Relaxed point defects in La4N2Se3 (C2/c)

Each is one defect in a periodic cell, named by the atoms that it adds and removes. Nearby atoms may have rearranged, and its site needn't be the most stable one. Unless it was free, the lattice is the bulk crystal's, which may come from another functional.

One La vacancy (La31N16Se24, net moment 1 μB), relaxed in r2SCAN+rVV10:
71
Lattice="0.0074 -10.3426 -6.5702 0 20.6852 0 13.341 10.3426 6.5994" pbc="T T T"
N 2.77 6.489 -3.911
La 4.502 0.82 -3.775
N 2.609 -3.76 -3.737
La 4.379 11.25 -3.699
Se 5.177 14.198 -3.556
La 4.99 7.077 -3.486
La 4.989 -3.326 -3.383
Se 5.197 3.839 -3.425
La 1.637 -1.637 -3.107
Se 1.535 1.426 -3.108
La 1.672 8.474 -3.116
Se 1.472 11.634 -3.086
La 2.237 4.383 -2.919
N 3.923 -1.283 -2.722
N 3.904 9.047 -2.738
Se 1.387 16.01 -2.717
Se 0.007 6.151 -1.672
Se 6.656 1.007 -1.601
Se 6.673 11.339 -1.611
N 2.703 3.873 -0.595
La 11.124 4.396 -0.488
N 9.407 9.027 -0.494
La 4.46 9.488 -0.47
N 9.379 19.444 -0.466
La 11.004 14.638 -0.429
La 4.453 19.903 -0.444
Se 11.738 1.412 -0.206
La 4.969 3.308 -0.158
La 11.666 8.463 -0.172
Se 11.751 11.66 -0.166
Se 5.181 16.892 -0.248
Se 5.054 6.495 -0.131
La 5 13.635 -0.12
La 11.608 18.949 -0.098
N 2.865 14.174 0.052
Se 1.44 19.308 0.071
La 1.642 1.879 0.22
Se 8.219 3.856 0.225
La 1.702 12.256 0.159
La 8.338 17.43 0.216
La 8.332 7.049 0.267
Se 1.522 8.899 0.259
Se 8.206 14.169 0.313
La 2.247 16.275 0.372
La 8.806 0.858 0.548
La 2.102 5.811 0.549
La 8.827 11.121 0.526
N 10.658 16.845 0.453
N 3.874 1.29 0.581
N 3.955 11.531 0.565
N 10.612 6.481 0.661
Se 13.29 14.581 1.532
Se 13.245 4.09 1.654
Se 6.664 9.293 1.702
Se 6.636 19.721 1.689
La 11.188 5.993 2.848
N 9.415 11.626 2.776
La 11.172 16.322 2.764
N 9.392 22.008 2.786
La 11.658 12.245 3.092
Se 11.751 19.327 3.098
La 11.672 22.558 3.155
Se 11.808 8.942 3.268
La 8.337 13.647 3.519
Se 8.249 16.879 3.539
La 8.298 23.988 3.496
Se 8.236 6.537 3.571
La 8.839 9.563 3.832
N 10.605 14.236 3.817
La 8.836 19.891 3.811
N 10.62 24.593 3.904

Ca in place of one La atom (CaLa23N12Se18, charge -1), loosely relaxed in r2SCAN+rVV10:
54
Lattice="0 -10.3426 0 -6.6668 -5.1713 -6.5848 13.3558 0 -6.541" pbc="T T T"
Se 6.687 -11.37 -11.49
N 2.767 -14.224 -10.404
N 9.435 -9.059 -10.39
La 4.511 -9.545 -10.346
La 5.024 -13.643 -10.071
Se 5.119 -6.529 -10.048
La 1.699 -12.229 -9.644
Se 1.586 -8.994 -9.638
La 8.368 -7.061 -9.647
Se 8.23 -3.826 -9.547
La 8.869 -11.157 -9.362
La 2.2 -5.978 -9.357
N 3.946 -11.647 -9.302
Se 0.022 -14.517 -8.224
Se 6.686 -9.341 -8.197
N -3.907 -11.575 -7.149
N 9.427 -11.634 -7.1
La 4.487 -11.159 -7.057
N 2.744 -6.473 -7.106
La 11.173 -5.976 -7.055
La -2.207 -5.933 -7.048
La -1.711 -12.233 -6.782
Se -1.542 -8.964 -6.79
Se 11.833 -8.981 -6.764
La 4.999 -7.053 -6.765
Se 5.112 -3.819 -6.772
La 11.688 -1.867 -6.76
Ca -4.955 -13.617 -6.378
Se 1.566 -11.707 -6.351
La 1.679 -8.473 -6.342
Se -5.125 -6.482 -6.326
Se 8.243 -6.529 -6.312
La 8.367 -3.293 -6.346
La -4.486 -9.533 -6.118
La 8.896 -9.532 -6.07
La 2.186 -4.372 -6.051
N 3.949 -9.055 -6.023
N -2.678 -3.879 -5.998
N 10.624 -3.868 -6.001
Se -0.007 -6.168 -4.917
Se 6.683 -1.006 -4.919
La 4.486 -9.536 -3.761
La -2.219 -4.337 -3.788
N 2.748 -3.877 -3.815
Se -1.562 -11.681 -3.49
La -1.68 -8.468 -3.491
Se 5.118 -6.525 -3.516
La 4.984 -3.295 -3.458
Se 1.561 -9.015 -3.136
La 1.679 -1.873 -3.071
La 2.188 -6.014 -2.759
N -2.756 -6.479 -2.745
N 3.919 -1.292 -2.735
Se -0.008 -4.155 -1.651

Ca in place of one La atom (CaLa23N12Se18, charge +1), loosely relaxed in r2SCAN+rVV10:
54
Lattice="0 -10.3426 0 -6.6668 -5.1713 -6.5848 13.3558 0 -6.541" pbc="T T T"
Se 6.659 -11.275 -11.562
N 2.799 -14.28 -10.484
La 4.537 -9.525 -10.312
La 5.044 -13.618 -10.082
Se 5.23 -6.534 -9.922
La 1.702 -12.269 -9.699
Se 1.579 -9.067 -9.674
Ca 8.775 -11.047 -9.554
La 8.35 -7.057 -9.606
Se 8.245 -3.66 -9.53
N 3.961 -11.601 -9.364
La 2.257 -6.077 -9.407
N 10.609 -6.401 -9.189
Se 0.035 -14.55 -8.28
Se 6.755 -9.468 -8.171
N -3.917 -11.612 -7.156
La 4.466 -11.188 -7.051
N 2.725 -6.526 -7.138
La -2.161 -5.944 -7.086
La 11.074 -5.804 -7.075
La 12.018 -1.714 -6.896
La -1.657 -12.192 -6.827
Se -1.537 -8.967 -6.823
Se 11.753 -8.938 -6.821
La 4.995 -7.089 -6.76
Se 5.008 -3.857 -6.838
La -4.978 -13.574 -6.397
Se 1.545 -11.733 -6.364
La 1.658 -8.5 -6.346
Se 8.281 -6.618 -6.271
Se -5.044 -6.448 -6.304
La 8.019 -3.481 -6.279
N 10.418 -3.317 -6.187
La -4.444 -9.474 -6.123
La 2.148 -4.411 -6.096
N 9.798 -1.967 -6.13
N -2.726 -14.173 -6.039
La 8.989 -9.809 -6.015
N 3.932 -9.092 -6.042
Se -0.045 -6.154 -4.914
Se 6.634 -1.068 -4.926
N -3.939 -8.967 -3.909
N 2.729 -3.881 -3.85
La 4.47 -9.547 -3.788
La -2.233 -4.281 -3.788
Se -1.669 -11.637 -3.451
La -1.714 -8.44 -3.487
Se 5.108 -6.537 -3.498
La 4.958 -3.317 -3.447
La 1.686 -1.863 -3.159
Se 1.55 -8.993 -3.079
La 2.175 -5.984 -2.811
N 3.909 -1.301 -2.738
Se 0.004 -4.115 -1.657

Ca in place of one La atom (CaLa23N12Se18, charge +3), loosely relaxed in r2SCAN+rVV10:
54
Lattice="0 -10.3426 0 -6.6668 -5.1713 -6.5848 13.3558 0 -6.541" pbc="T T T"
Se 6.794 -11.409 -11.558
N 2.755 -14.226 -10.375
N 9.428 -8.996 -10.418
La 4.522 -9.529 -10.325
La 5.012 -13.666 -10.026
Se 5.138 -6.519 -10.05
La 1.749 -12.195 -9.698
Se 8.279 -3.844 -9.675
Se 1.573 -9.001 -9.627
La 8.345 -6.996 -9.557
La 2.203 -5.988 -9.363
N 3.985 -11.645 -9.319
La 8.893 -11.2 -9.323
Se 6.73 -9.328 -8.227
Se -0.059 -14.442 -8.145
La -2.264 -5.977 -7.177
La 4.58 -11.125 -7.079
N 2.755 -6.441 -7.109
N 9.404 -1.335 -7.099
La 11.172 -5.993 -6.963
N -3.69 -12.452 -6.906
Se -1.629 -8.942 -6.852
La -1.213 -11.95 -6.826
Se 11.706 -9.023 -6.833
La 5.034 -7.013 -6.796
Se 5.143 -3.807 -6.763
La 11.648 -1.891 -6.712
N -3.096 -13.476 -6.426
La 1.731 -8.44 -6.379
Ca -5.496 -13.932 -6.316
Se 1.718 -11.664 -6.294
Se -5.079 -6.512 -6.28
Se 8.235 -6.537 -6.321
La 8.35 -3.329 -6.316
La 2.221 -4.358 -6.115
La 8.835 -9.562 -6.032
La -4.465 -9.442 -5.961
N 3.984 -9.006 -6.023
N 10.63 -3.892 -5.983
Se -0.035 -6.134 -4.966
Se 6.657 -1.005 -4.868
La 4.473 -9.48 -3.803
N 2.705 -3.956 -3.801
La -2.176 -4.431 -3.735
Se -1.551 -11.718 -3.628
La -1.653 -8.439 -3.465
La 5.012 -3.328 -3.517
Se 5.071 -6.488 -3.382
Se 1.548 -8.974 -3.113
La 1.657 -1.889 -3.096
La 2.117 -5.94 -2.807
N -2.702 -6.392 -2.727
N 3.923 -1.321 -2.674
Se -0.002 -4.162 -1.627

Ca in place of one La atom (CaLa23N12Se18, atomic moments summing to 0.7 μB), loosely relaxed in r2SCAN+rVV10:
54
Lattice="0 -10.3426 0 -6.6668 -5.1713 -6.5848 13.3558 0 -6.541" pbc="T T T"
Se 6.713 -11.366 -11.432
N 2.747 -14.223 -10.423
N 9.431 -8.999 -10.39
La 4.495 -9.535 -10.343
Se 5.125 -6.525 -10.053
La 5.003 -13.645 -10.041
La 1.682 -12.229 -9.656
Se 1.578 -8.992 -9.65
La 8.37 -7.049 -9.623
Se 8.261 -3.773 -9.594
La 2.2 -5.979 -9.382
N 3.926 -11.634 -9.314
Ca 8.879 -11.128 -9.333
Se 0.004 -14.518 -8.213
Se 6.683 -9.35 -8.221
N -3.922 -11.658 -7.116
La 4.491 -11.151 -7.073
N 2.735 -6.47 -7.114
La -2.187 -5.991 -7.056
La 11.193 -5.985 -7.027
N 9.45 -1.298 -7.028
La -1.669 -12.226 -6.76
Se -1.547 -9.001 -6.806
La 4.993 -7.05 -6.769
Se 5.109 -3.825 -6.79
La 11.692 -1.855 -6.751
Se 11.802 -9.002 -6.739
La -4.98 -13.634 -6.35
La 1.682 -8.473 -6.356
La 8.338 -3.262 -6.399
Se 1.567 -11.696 -6.341
Se -5.11 -6.518 -6.327
Se 8.246 -6.515 -6.331
La 8.854 -9.558 -6.099
La 2.187 -4.369 -6.059
La -4.481 -9.552 -6.03
N 3.942 -9.052 -6.021
N -2.725 -3.888 -6.013
N 10.606 -3.875 -6.028
Se -0.006 -6.187 -4.917
Se 6.662 -1.004 -4.919
La 4.473 -9.534 -3.752
La -2.189 -4.339 -3.759
N 2.745 -3.876 -3.821
Se -1.602 -11.689 -3.499
La -1.703 -8.493 -3.474
Se 5.113 -6.523 -3.493
La 4.995 -3.301 -3.478
Se 1.559 -9 -3.067
La 1.674 -1.873 -3.065
La 2.19 -5.984 -2.777
N -2.725 -6.457 -2.701
N 3.928 -1.299 -2.721
Se 0.018 -4.156 -1.623

Ca in place of one La atom (CaLa23N12Se18, charge +2, atomic moments summing to 0.6 μB), loosely relaxed in r2SCAN+rVV10:
54
Lattice="0 -10.3426 0 -6.6668 -5.1713 -6.5848 13.3558 0 -6.541" pbc="T T T"
Se 6.659 -11.302 -11.578
N 2.782 -14.244 -10.489
La 4.568 -9.577 -10.32
La 5.051 -13.608 -10.076
Se 5.187 -6.536 -10.021
La 1.69 -12.243 -9.663
Se 1.605 -9.056 -9.706
Ca 8.774 -11.047 -9.575
La 8.345 -7.061 -9.639
Se 8.238 -3.668 -9.471
La 2.233 -6.054 -9.374
N 3.972 -11.588 -9.348
N 10.608 -6.412 -9.202
Se 0.041 -14.523 -8.274
Se 6.743 -9.455 -8.186
N -3.909 -11.609 -7.169
N 2.72 -6.518 -7.136
La -2.13 -5.932 -7.089
La 11.083 -5.86 -7.115
La 4.468 -11.181 -7.032
Se 4.977 -3.869 -6.866
La 12.1 -1.652 -6.878
La -1.65 -12.179 -6.827
Se -1.528 -8.961 -6.818
Se 11.733 -8.927 -6.825
La 4.981 -7.1 -6.77
La -4.967 -13.561 -6.413
Se 1.544 -11.712 -6.36
La 1.657 -8.493 -6.335
Se 8.279 -6.617 -6.264
Se -5.002 -6.432 -6.286
La 7.925 -3.535 -6.278
N 10.387 -3.266 -6.258
N 9.783 -2.038 -6.285
La -4.444 -9.482 -6.141
La 2.127 -4.4 -6.082
N -2.72 -14.161 -6.037
La 8.946 -9.675 -6.001
N 3.933 -9.086 -6.03
Se -0.048 -6.152 -4.903
Se 6.668 -1.068 -4.945
N -3.953 -8.97 -3.927
La 4.484 -9.532 -3.774
La -2.238 -4.263 -3.798
N 2.735 -3.864 -3.849
La -1.722 -8.453 -3.509
Se 5.115 -6.519 -3.51
Se -1.664 -11.621 -3.411
La 4.961 -3.307 -3.428
La 1.693 -1.85 -3.164
Se 1.553 -8.982 -3.077
La 2.177 -5.968 -2.818
N 3.918 -1.289 -2.737
Se -0.017 -4.097 -1.65

Cl in place of one Se atom (ClLa48N24Se35, charge +1), relaxed in r2SCAN+rVV10:
108
Lattice="0.0148 0 -13.1404 13.3484 0 0.0292 6.6742 -15.5139 0.0146" pbc="T T T"
La 8.399 -13.678 -12.95
Se 14.9 -11.694 -12.865
La 15.033 -8.459 -12.925
Se 8.246 -6.519 -12.89
La 8.37 -3.289 -12.933
Se 1.578 -1.359 -12.913
La 15.553 -14.713 -12.616
N 10.622 -14.226 -12.58
La 8.94 -9.498 -12.645
N 3.947 -9.054 -12.56
La 2.214 -4.369 -12.648
N 10.619 -3.867 -12.571
Cl 6.688 -11.26 -11.483
Se 13.361 -6.18 -11.469
Se 6.686 -1.005 -11.485
N 16.101 -14.227 -10.356
N 9.429 -9.054 -10.405
N 2.753 -3.869 -10.395
La 11.173 -14.713 -10.321
La 4.433 -9.498 -10.321
La 11.16 -4.366 -10.319
Se 11.821 -11.694 -10.065
Se 5.128 -6.518 -10.075
La 18.324 -13.68 -9.987
La 11.689 -8.458 -10.013
La 5.002 -3.293 -10.039
Se 11.797 -1.358 -10.048
Se 8.206 -14.108 -9.696
La 1.681 -1.874 -9.664
La 15.034 -12.222 -9.631
Se 14.902 -8.991 -9.582
La 8.361 -7.039 -9.642
Se 8.232 -3.826 -9.61
La 8.917 -11.154 -9.352
N 17.312 -11.637 -9.318
N 10.609 -6.474 -9.284
La 15.547 -5.97 -9.329
N 3.923 -1.279 -9.3
La 8.866 -0.822 -9.339
Se 13.354 -14.511 -8.181
Se 6.692 -9.364 -8.243
Se 13.35 -4.169 -8.184
N 9.431 -11.638 -7.136
N 16.105 -6.472 -7.083
N 9.424 -1.299 -7.094
La 17.845 -11.15 -7.037
La 11.158 -5.978 -7.027
La 4.482 -0.808 -7.046
Se 18.479 -14.161 -6.765
Se 11.805 -8.993 -6.778
La 5.006 -7.046 -6.756
Se 5.13 -3.817 -6.8
La 11.688 -12.221 -6.74
La 11.676 -1.88 -6.734
La 8.358 -13.636 -6.36
Se 1.552 -1.34 -6.351
Se 14.916 -11.693 -6.316
La 15.034 -8.465 -6.334
Se 8.229 -6.535 -6.329
La 8.353 -3.298 -6.348
La 8.883 -9.534 -6.062
La 2.205 -4.362 -6.082
La 15.554 -14.707 -6.048
N 10.603 -14.21 -6.003
N 3.946 -9.055 -6.019
N 10.605 -3.878 -5.991
Se 6.681 -11.344 -4.913
Se 13.353 -6.171 -4.899
Se 6.678 -0.997 -4.914
N 16.107 -14.211 -3.793
La 4.48 -9.534 -3.763
N 9.415 -9.057 -3.805
N 2.754 -3.878 -3.834
La 11.156 -14.706 -3.749
La 11.155 -4.361 -3.744
Se 11.795 -11.694 -3.476
La 11.674 -8.465 -3.46
Se 5.132 -6.536 -3.498
La 5.004 -3.299 -3.476
Se 11.805 -1.341 -3.474
La 18.349 -13.637 -3.435
La 15.022 -12.222 -3.055
La 8.355 -7.046 -3.072
La 1.684 -1.878 -3.093
Se 8.229 -14.163 -3.032
Se 14.903 -8.996 -3.016
Se 8.228 -3.818 -3.03
La 8.863 -11.152 -2.76
La 15.545 -5.979 -2.771
La 8.874 -0.809 -2.782
N 17.277 -11.638 -2.661
N 10.602 -6.471 -2.715
N 3.934 -1.298 -2.732
Se 13.356 -14.509 -1.614
Se 6.671 -9.365 -1.583
Se 13.356 -4.167 -1.613
N 9.398 -11.637 -0.478
N 16.098 -6.475 -0.516
La 11.157 -5.968 -0.468
N 9.436 -1.278 -0.529
La 4.492 -0.821 -0.488
La 17.792 -11.155 -0.444
La 11.678 -12.224 -0.163
Se 11.801 -8.991 -0.212
La 4.999 -7.04 -0.186
Se 5.127 -3.826 -0.217
La 11.678 -1.873 -0.159
Se 18.505 -14.108 -0.099

One interstitial H atom (HLa8N4Se6), relaxed in r2SCAN+rVV10 with the lattice free:
19
Lattice="-0.0025 -0.0125 6.6424 -6.6063 -5.2313 6.6332 6.5939 -5.2217 6.6711" pbc="T T T"
Se -1.563 -1.377 3.09
La 1.609 -1.933 3.506
La -1.634 -1.732 6.369
Se 1.534 -1.348 6.914
H -1.61 -4.03 7.149
La 2.112 -4.425 7.172
N -2.646 -3.931 7.212
Se -0.042 -6.29 8.312
N 2.678 -3.941 9.409
La -2.186 -4.486 9.588
La 2.115 -6.026 10.479
N -2.738 -6.582 10.554
Se -0.045 -4.19 11.677
N 2.71 -6.543 12.753
La -2.212 -6.213 12.765
Se -1.527 -9.116 13.05
La 1.657 -8.52 13.49
La -1.675 -8.611 16.394
Se 1.517 -9.095 16.875
